CuFe4AlTe8 (P-42m)

This crystal was built from CuGa4AlTe8 (P-42m; itself a constructed crystal) by replacing Ga by Fe.

Method
The geometry is from PBEsol (VASP, 500 eV cutoff) under symmetry constraints. Single-point runs followed with the hybrid HSE06 (VASP). Values from the machine-learned potential PET-OMat-S follow a separate relaxation.

Computing times, on virtual CPUs of a shared Intel Xeon server
Method | k-points | One run
PBEsol (VASP) | 6×6×3 | not given
HSE06 (VASP) | 3×3×2 | not given
PET-OMat-S | n/a | under 1 s on 1 CPU
PBEsol+DMFT (w2dynamics) | 6×6×4 | 13 min on 8 CPUs
One run is the wall time to compute the 14-atom cell from scratch, at fixed geometry with those k-points, plus any analysis of its bands, orbitals and charges, which differs between methods. DMFT's k-points and times are for primitive cells, which can have fewer atoms, and one run covers its bands and all the iterations of its loop.

The density of states is a broadened average over interpolated bands, and can be 20% or more from the value at the Fermi level itself. Bulk CuFe4AlTe8 was computed with parallel spins. At its relaxed geometry under PBEsol, one antiparallel start ends about 290 meV per magnetic atom lower, so the moment, gap and stability given are not the ground state's.

Properties
Property | Method and value
Formation energy (eV/atom) | PBEsol gives 0.166, PET-OMat-S gives 0.087
Spin moment per atom (μB) | PBEsol gives 0.77, HSE06 gives 0.86
Volume per atom (Å³) | PBEsol gives 25.87, PET-OMat-S gives 29.01
Bulk modulus (GPa) | PET-OMat-S gives 24
Density of states within 0.4 eV of E_F (states/eV per atom) | PBEsol gives 1.16

It has no band gap in PBEsol, and the states at the Fermi level are mainly Fe d. Dynamical mean-field theory (PBEsol+DMFT in w2dynamics; U = 6.6 eV and J = 0.82 eV on Fe d; a static U of 2 eV on Te p) describes the paramagnet at 600 K. Such results depend on U and J, and some true Mott insulators stay metals. The paramagnet is a metal whose carriers scatter strongly off the large moments of Fe, so no mass enhancement is given. It has unscreened d moments of up to 2.3 μB.

Stability
At 0 K, PET-OMat-S finds no imaginary vibration in a supercell of 56 atoms. In PBEsol it is unstable against its elements.

Structure
data_CuFe4AlTe8
_symmetry_space_group_name_H-M 'P-42m'
_symmetry_Int_Tables_number 111
_cell_length_a 5.607
_cell_length_b 5.607
_cell_length_c 11.52
_cell_angle_alpha 90
_cell_angle_beta 90
_cell_angle_gamma 90
loop_
_atom_site_label
_atom_site_fract_x
_atom_site_fract_y
_atom_site_fract_z
Al1 0.5 0.5 0.5
Cu1 0 0 0
Fe1 0 0.5 0.2446
Te1 0.2213 0.2213 0.3756
Te2 0.2735 0.7265 0.1157